Relaxed crystal structures

HfNiBi (Pmma), relaxed in r2SCAN+rVV10:
{"group": "Pmma", "cell": {"a": 4.009, "b": 3.237, "c": 10.079}, "sites": [["Hf", "2e", 0.25, 0, 0.1374], ["Ni", "2f", 0.25, 0.5, 0.9305], ["Bi", "2f", 0.25, 0.5, 0.6621]]}

NiOsSb4 (P2/m), relaxed in r2SCAN+rVV10:
{"group": "P2/m", "cell": {"a": 5.648, "b": 3.49, "c": 6.509, "beta": 89.77}, "sites": [["Ni", "1a", 0, 0, 0], ["Os", "1h", 0.5, 0.5, 0.5], ["Sb", "2m", 0.1896, 0, 0.3558], ["Sb", "2n", 0.2979, 0.5, 0.8645]]}

NiOsSb4 (C2/m), relaxed in r2SCAN+rVV10:
{"group": "C2/m", "cell": {"a": 11.124, "b": 7.137, "c": 6.475, "beta": 89.96}, "sites": [["Ni", "4i", 0.2628, 0, 0.0033], ["Os", "4h", 0, 0.2118, 0.5], ["Sb", "4i", 0.1711, 0, 0.6431], ["Sb", "4i", 0.6321, 0, 0.6391], ["Sb", "8j", 0.8974, 0.2347, 0.862]]}

TaNiSi (Pnma), relaxed in r2SCAN+rVV10:
{"group": "Pnma", "cell": {"a": 6.165, "b": 3.661, "c": 6.993}, "sites": [["Ta", "4c", 0.0161, 0.25, 0.1771], ["Ni", "4c", 0.1564, 0.25, 0.5705], ["Si", "4c", 0.283, 0.25, 0.8858]]}

NbNiSi (Pnma), relaxed in r2SCAN+rVV10:
{"group": "Pnma", "cell": {"a": 6.2, "b": 3.662, "c": 7.033}, "sites": [["Nb", "4c", 0.0186, 0.25, 0.1763], ["Ni", "4c", 0.1521, 0.25, 0.5671], ["Si", "4c", 0.2809, 0.25, 0.8833]]}

NbCoSi (Pnma), relaxed in r2SCAN+rVV10:
{"group": "Pnma", "cell": {"a": 6.201, "b": 3.631, "c": 6.984}, "sites": [["Nb", "4c", 0.0193, 0.25, 0.1805], ["Co", "4c", 0.1401, 0.25, 0.5634], ["Si", "4c", 0.276, 0.25, 0.8834]]}
